Relaxed structures from a DFT study of H2 adsorbed on bare W(110)

They can include metastable forms and reference structures, such as a clean host or a free molecule. Learned potentials proposed many of the starting structures, and made any amorphous part.

A slab (H2W64), relaxed in r2SCAN+rVV10 with the first 32 atoms held:
66
Lattice="10.9511 0 0 -3.6504 10.3248 0 0 0 24" pbc="T T F"
W 0.913 1.291 5
W 3.65 1.291 5
W 6.388 1.291 5
W 9.126 1.291 5
W 0 3.872 5
W 2.738 3.872 5
W 5.476 3.872 5
W 8.213 3.872 5
W -0.913 6.453 5
W 1.825 6.453 5
W 4.563 6.453 5
W 7.301 6.453 5
W -1.825 9.034 5
W 0.913 9.034 5
W 3.65 9.034 5
W 6.388 9.034 5
W 0 0 7.235
W 2.738 0 7.235
W 5.476 0 7.235
W 8.213 0 7.235
W -0.913 2.581 7.235
W 1.825 2.581 7.235
W 4.563 2.581 7.235
W 7.301 2.581 7.235
W -1.825 5.162 7.235
W 0.913 5.162 7.235
W 3.65 5.162 7.235
W 6.388 5.162 7.235
W -2.738 7.744 7.235
W 0 7.744 7.235
W 2.738 7.744 7.235
W 5.476 7.744 7.235
W 0.912 1.29 9.478
W 3.65 1.291 9.478
W 6.388 1.291 9.478
W 9.126 1.29 9.479
W 0 3.872 9.479
W 2.738 3.872 9.478
W 5.476 3.872 9.478
W 8.213 3.872 9.478
W -0.913 6.453 9.478
W 1.826 6.453 9.479
W 4.563 6.453 9.478
W 7.301 6.453 9.478
W -1.825 9.034 9.478
W 0.913 9.034 9.478
W 3.65 9.034 9.479
W 6.388 9.034 9.478
W 0 0 11.641
W 2.738 0 11.641
W 5.476 0.001 11.639
W 8.214 0 11.641
W -0.913 2.581 11.641
W 1.825 2.581 11.641
W 4.563 2.581 11.641
W 7.301 2.581 11.641
W -1.825 5.162 11.641
W 0.912 5.162 11.64
W 3.651 5.161 11.64
W 6.388 5.162 11.641
W -2.738 7.743 11.641
W -0.001 7.743 11.64
W 2.738 7.744 11.644
W 5.477 7.744 11.64
H 2.919 8.325 14.884
H 2.756 7.955 15.509

A slab (H2W64), relaxed in r2SCAN+rVV10 with the first 32 atoms held:
66
Lattice="10.9511 0 0 -3.6504 10.3248 0 0 0 24" pbc="T T F"
W 0.913 1.291 5
W 3.65 1.291 5
W 6.388 1.291 5
W 9.126 1.291 5
W 0 3.872 5
W 2.738 3.872 5
W 5.476 3.872 5
W 8.213 3.872 5
W -0.913 6.453 5
W 1.825 6.453 5
W 4.563 6.453 5
W 7.301 6.453 5
W -1.825 9.034 5
W 0.913 9.034 5
W 3.65 9.034 5
W 6.388 9.034 5
W 0 0 7.235
W 2.738 0 7.235
W 5.476 0 7.235
W 8.213 0 7.235
W -0.913 2.581 7.235
W 1.825 2.581 7.235
W 4.563 2.581 7.235
W 7.301 2.581 7.235
W -1.825 5.162 7.235
W 0.913 5.162 7.235
W 3.65 5.162 7.235
W 6.388 5.162 7.235
W -2.738 7.744 7.235
W 0 7.744 7.235
W 2.738 7.744 7.235
W 5.476 7.744 7.235
W 0.913 1.285 9.472
W 3.652 1.289 9.476
W 6.387 1.292 9.477
W 9.127 1.292 9.479
W 0.001 3.875 9.486
W 2.741 3.871 9.484
W 5.476 3.871 9.479
W 8.215 3.873 9.478
W 4.562 6.449 9.485
W -0.913 6.454 9.479
W 1.822 6.453 9.484
W 7.3 6.451 9.477
W -1.824 9.032 9.476
W 0.911 9.035 9.476
W 3.649 9.04 9.472
W 6.387 9.033 9.479
W 0.005 0.006 11.634
W 2.74 0.003 11.643
W 1.839 2.556 11.649
W 4.589 2.576 11.641
W 7.308 2.581 11.643
W 10.033 2.591 11.638
W -1.823 5.168 11.644
W 6.386 5.157 11.644
W -0.026 7.748 11.641
W 5.482 7.734 11.638
W 8.206 7.744 11.643
W 2.724 7.768 11.648
W 1.823 10.322 11.643
W 4.558 10.319 11.634
W 0.885 5.162 11.68
W 3.679 5.162 11.68
H 2.125 4.126 12.736
H 2.439 6.197 12.735

A slab (H2W64), relaxed in rev-vdW-DF2 with the first 32 atoms held:
66
Lattice="10.9873 0 0 -3.6624 10.3589 0 0 0 24.0792" pbc="T T F"
W 0.916 1.295 5.016
W 3.662 1.295 5.016
W 6.409 1.295 5.016
W 9.156 1.295 5.016
W 0 3.885 5.016
W 2.747 3.885 5.016
W 5.494 3.885 5.016
W 8.24 3.885 5.016
W -0.916 6.474 5.016
W 1.831 6.474 5.016
W 4.578 6.474 5.016
W 7.325 6.474 5.016
W -1.831 9.064 5.016
W 0.916 9.064 5.016
W 3.662 9.064 5.016
W 6.409 9.064 5.016
W 0 0 7.259
W 2.747 0 7.259
W 5.494 0 7.259
W 8.24 0 7.259
W -0.916 2.59 7.259
W 1.831 2.59 7.259
W 4.578 2.59 7.259
W 7.325 2.59 7.259
W -1.831 5.179 7.259
W 0.916 5.179 7.259
W 3.662 5.179 7.259
W 6.409 5.179 7.259
W -2.747 7.77 7.259
W 0 7.77 7.259
W 2.747 7.77 7.259
W 5.494 7.77 7.259
W 0.92 1.293 9.506
W 3.664 1.294 9.503
W 6.416 1.29 9.51
W 9.16 1.3 9.492
W 0 3.884 9.508
W 2.747 3.885 9.508
W 5.495 3.884 9.503
W 8.237 3.888 9.506
W -0.915 6.474 9.508
W 1.832 6.475 9.507
W 4.581 6.471 9.506
W 7.324 6.475 9.503
W -1.832 9.065 9.503
W 0.911 9.066 9.506
W 3.658 9.058 9.492
W 6.402 9.069 9.509
W 2.747 0 11.678
W 5.481 0.001 11.672
W 8.24 0 11.734
W -0.912 2.595 11.659
W 1.833 2.589 11.673
W 4.578 2.59 11.671
W 7.32 2.601 11.673
W -1.832 5.181 11.673
W 0.916 5.179 11.68
W 3.664 5.178 11.673
W 6.409 5.179 11.678
W -2.747 7.769 11.671
W -0.001 7.77 11.673
W 2.743 7.764 11.659
W 5.499 7.758 11.672
W -3.65 10.357 11.672
H 7.88 0.256 13.576
H 4.939 10.103 13.576

A slab (H2W64), relaxed in vdW-DF2 with the first 32 atoms held:
66
Lattice="11.2424 0 0 -3.7475 10.5994 0 0 0 24.6384" pbc="T T F"
W 0.937 1.325 5.133
W 3.747 1.325 5.133
W 6.558 1.325 5.133
W 9.369 1.325 5.133
W 0 3.975 5.133
W 2.811 3.975 5.133
W 5.622 3.975 5.133
W 8.431 3.975 5.133
W -0.937 6.625 5.133
W 1.873 6.625 5.133
W 4.684 6.625 5.133
W 7.495 6.625 5.133
W -1.874 9.274 5.133
W 0.937 9.274 5.133
W 3.747 9.274 5.133
W 6.558 9.274 5.133
W 0 0 7.427
W 2.811 0 7.427
W 5.622 0 7.427
W 8.431 0 7.427
W -0.937 2.65 7.427
W 1.873 2.65 7.427
W 4.684 2.65 7.427
W 7.495 2.65 7.427
W -1.874 5.299 7.427
W 0.937 5.299 7.427
W 3.747 5.299 7.427
W 6.558 5.299 7.427
W -2.811 7.95 7.427
W 0 7.95 7.427
W 2.811 7.95 7.427
W 5.622 7.95 7.427
W 0.941 1.323 9.73
W 3.748 1.325 9.727
W 6.566 1.319 9.735
W 9.37 1.328 9.722
W -0.001 3.974 9.732
W 2.81 3.975 9.732
W 5.622 3.974 9.727
W 8.429 3.978 9.73
W -0.937 6.625 9.732
W 1.874 6.626 9.732
W 4.687 6.621 9.73
W 7.494 6.626 9.727
W -1.875 9.274 9.727
W 0.933 9.276 9.73
W 3.745 9.272 9.722
W 6.55 9.28 9.735
W 0.017 0.001 11.943
W 5.604 -0.001 11.943
W 1.875 2.65 11.949
W 4.685 2.65 11.948
W -0.932 2.658 11.936
W 7.49 2.666 11.944
W -1.874 5.301 11.949
W 3.748 5.298 11.949
W -2.812 7.95 11.947
W -0.002 7.95 11.949
W 2.805 7.942 11.936
W 5.625 7.933 11.943
W 2.81 0 11.953
W 8.431 0 12.02
W 0.937 5.3 11.957
W 6.558 5.3 11.953
H 8.105 0.232 13.989
H 5.015 10.365 13.987

A slab (H2W64), relaxed in RPBE with the first 32 atoms held:
66
Lattice="11.0749 0 0 -3.6916 10.4415 0 0 0 24.2712" pbc="T T F"
W 0.923 1.306 5.057
W 3.691 1.306 5.057
W 6.46 1.306 5.057
W 9.229 1.306 5.057
W 0 3.916 5.057
W 2.769 3.916 5.057
W 5.538 3.916 5.057
W 8.306 3.916 5.057
W -0.923 6.526 5.057
W 1.846 6.526 5.057
W 4.615 6.526 5.057
W 7.383 6.526 5.057
W -1.846 9.136 5.057
W 0.923 9.136 5.057
W 3.691 9.136 5.057
W 6.46 9.136 5.057
W 0 0 7.317
W 2.769 0 7.317
W 5.538 0 7.317
W 8.306 0 7.317
W -0.923 2.61 7.317
W 1.846 2.61 7.317
W 4.615 2.61 7.317
W 7.384 2.61 7.317
W -1.846 5.22 7.317
W 0.923 5.22 7.317
W 3.691 5.22 7.317
W 6.46 5.22 7.317
W -2.769 7.831 7.317
W 0 7.831 7.317
W 2.769 7.831 7.317
W 5.538 7.831 7.317
W 0.927 1.303 9.585
W 3.693 1.304 9.582
W 6.467 1.3 9.59
W 9.234 1.312 9.57
W 0 3.916 9.586
W 2.769 3.915 9.587
W 5.538 3.914 9.582
W 8.303 3.919 9.585
W -0.923 6.526 9.587
W 1.846 6.526 9.586
W 4.618 6.523 9.585
W 7.382 6.527 9.582
W -1.847 9.137 9.582
W 0.919 9.138 9.585
W 3.687 9.129 9.57
W 6.453 9.141 9.59
W 2.769 0 11.771
W 5.524 0.001 11.767
W 8.306 0 11.828
W -0.919 2.615 11.751
W 1.847 2.61 11.765
W 4.614 2.61 11.765
W 7.378 2.622 11.767
W -1.847 5.222 11.765
W 0.923 5.221 11.772
W 3.692 5.219 11.765
W 6.46 5.221 11.771
W -2.769 7.831 11.765
W -0.002 7.831 11.765
W 2.765 7.826 11.751
W 5.543 7.819 11.767
W -3.679 10.44 11.767
H 7.939 0.26 13.664
H 4.971 10.189 13.667

A slab (H2W64), relaxed in rev-vdW-DF2 with the first 32 atoms held:
66
Lattice="10.9873 0 0 -3.6624 10.3589 0 0 0 24.0792" pbc="T T F"
W 0.916 1.295 5.016
W 3.662 1.295 5.016
W 6.409 1.295 5.016
W 9.156 1.295 5.016
W 0 3.885 5.016
W 2.747 3.885 5.016
W 5.494 3.885 5.016
W 8.24 3.885 5.016
W -0.916 6.474 5.016
W 1.831 6.474 5.016
W 4.578 6.474 5.016
W 7.325 6.474 5.016
W -1.831 9.064 5.016
W 0.916 9.064 5.016
W 3.662 9.064 5.016
W 6.409 9.064 5.016
W 0 0 7.259
W 2.747 0 7.259
W 5.494 0 7.259
W 8.24 0 7.259
W -0.916 2.59 7.259
W 1.831 2.59 7.259
W 4.578 2.59 7.259
W 7.325 2.59 7.259
W -1.831 5.179 7.259
W 0.916 5.179 7.259
W 3.662 5.179 7.259
W 6.409 5.179 7.259
W -2.747 7.77 7.259
W 0 7.77 7.259
W 2.747 7.77 7.259
W 5.494 7.77 7.259
W 0.917 1.294 9.504
W 3.664 1.295 9.5
W 6.41 1.295 9.507
W 9.155 1.293 9.507
W -0.007 3.884 9.499
W 2.747 3.886 9.511
W 5.492 3.889 9.507
W 8.235 3.887 9.504
W -0.914 6.469 9.511
W 1.834 6.471 9.511
W 4.586 6.471 9.5
W 7.325 6.473 9.505
W -1.832 9.064 9.505
W 0.91 9.067 9.499
W 3.66 9.065 9.505
W 6.409 9.066 9.506
W 8.239 0.005 11.675
W 10.979 0.004 11.677
W -0.911 2.597 11.663
W 1.833 2.564 11.66
W 4.574 2.579 11.671
W 7.329 2.599 11.669
W -1.833 5.191 11.693
W 0.939 5.186 11.719
W 3.65 5.157 11.71
W 6.401 5.183 11.676
W -0.009 7.793 11.69
W 2.751 7.796 11.655
W 5.489 7.763 11.669
W 8.215 7.787 11.671
W -0.921 10.35 11.677
W 1.821 10.357 11.67
H -0.352 6.089 12.809
H 2.299 5.266 13.038

A slab (H2W64), relaxed in vdW-DF2 with the first 32 atoms held:
66
Lattice="11.2424 0 0 -3.7475 10.5994 0 0 0 24.6384" pbc="T T F"
W 0.937 1.325 5.133
W 3.747 1.325 5.133
W 6.558 1.325 5.133
W 9.369 1.325 5.133
W 0 3.975 5.133
W 2.811 3.975 5.133
W 5.622 3.975 5.133
W 8.431 3.975 5.133
W -0.937 6.625 5.133
W 1.873 6.625 5.133
W 4.684 6.625 5.133
W 7.495 6.625 5.133
W -1.874 9.274 5.133
W 0.937 9.274 5.133
W 3.747 9.274 5.133
W 6.558 9.274 5.133
W 0 0 7.427
W 2.811 0 7.427
W 5.622 0 7.427
W 8.431 0 7.427
W -0.937 2.65 7.427
W 1.873 2.65 7.427
W 4.684 2.65 7.427
W 7.495 2.65 7.427
W -1.874 5.299 7.427
W 0.937 5.299 7.427
W 3.747 5.299 7.427
W 6.558 5.299 7.427
W -2.811 7.95 7.427
W 0 7.95 7.427
W 2.811 7.95 7.427
W 5.622 7.95 7.427
W 0.939 1.323 9.728
W 3.75 1.325 9.723
W 6.558 1.325 9.731
W 9.367 1.323 9.731
W -0.008 3.975 9.723
W 2.81 3.977 9.737
W 5.618 3.981 9.732
W 8.426 3.978 9.729
W -0.934 6.618 9.738
W 1.877 6.619 9.738
W 4.693 6.62 9.725
W 7.496 6.623 9.73
W -1.874 9.274 9.729
W 0.929 9.277 9.724
W 3.745 9.276 9.73
W 6.557 9.277 9.73
W 5.61 0.001 11.947
W 1.87 2.615 11.93
W 4.678 2.639 11.946
W -0.935 2.656 11.938
W 7.497 2.66 11.945
W 5.617 7.943 11.944
W 2.817 7.989 11.925
W 8.403 7.97 11.945
W 8.432 0.007 11.952
W 11.233 0.004 11.954
W -1.877 5.31 11.971
W 0.964 5.302 11.998
W 3.733 5.274 11.992
W 6.549 5.304 11.952
W -0.009 7.979 11.968
W -0.939 10.585 11.953
H -0.343 6.216 13.083
H 2.348 5.342 13.315

A slab (H2W64), relaxed in RPBE with the first 32 atoms held:
66
Lattice="11.0749 0 0 -3.6916 10.4415 0 0 0 24.2712" pbc="T T F"
W 0.923 1.306 5.057
W 3.691 1.306 5.057
W 6.46 1.306 5.057
W 9.229 1.306 5.057
W 0 3.916 5.057
W 2.769 3.916 5.057
W 5.538 3.916 5.057
W 8.306 3.916 5.057
W -0.923 6.526 5.057
W 1.846 6.526 5.057
W 4.615 6.526 5.057
W 7.383 6.526 5.057
W -1.846 9.136 5.057
W 0.923 9.136 5.057
W 3.691 9.136 5.057
W 6.46 9.136 5.057
W 0 0 7.317
W 2.769 0 7.317
W 5.538 0 7.317
W 8.306 0 7.317
W -0.923 2.61 7.317
W 1.846 2.61 7.317
W 4.615 2.61 7.317
W 7.384 2.61 7.317
W -1.846 5.22 7.317
W 0.923 5.22 7.317
W 3.691 5.22 7.317
W 6.46 5.22 7.317
W -2.769 7.831 7.317
W 0 7.831 7.317
W 2.769 7.831 7.317
W 5.538 7.831 7.317
W 0.922 1.306 9.583
W 3.692 1.306 9.584
W 6.46 1.305 9.587
W 9.228 1.305 9.586
W 0 3.916 9.585
W 2.77 3.915 9.585
W 5.538 3.915 9.584
W 8.303 3.917 9.583
W -0.924 6.526 9.588
W 1.847 6.524 9.589
W 4.615 6.523 9.583
W 7.381 6.525 9.583
W -1.848 9.138 9.584
W 0.919 9.139 9.584
W 3.688 9.139 9.583
W 6.458 9.138 9.584
W 2.755 0 11.77
W 11.065 0.007 11.769
W -0.912 2.616 11.76
W 1.852 2.611 11.764
W 4.615 2.612 11.766
W 7.388 2.62 11.762
W 0.921 5.215 11.802
W 3.703 5.208 11.774
W 6.459 5.229 11.768
W 9.218 5.233 11.783
W 2.767 7.841 11.779
W 5.535 7.828 11.764
W 8.276 7.849 11.766
W -0.035 7.861 11.783
W 1.831 10.43 11.765
W 4.602 10.439 11.764
H -0.366 6.126 12.886
H 2.42 6.115 12.876
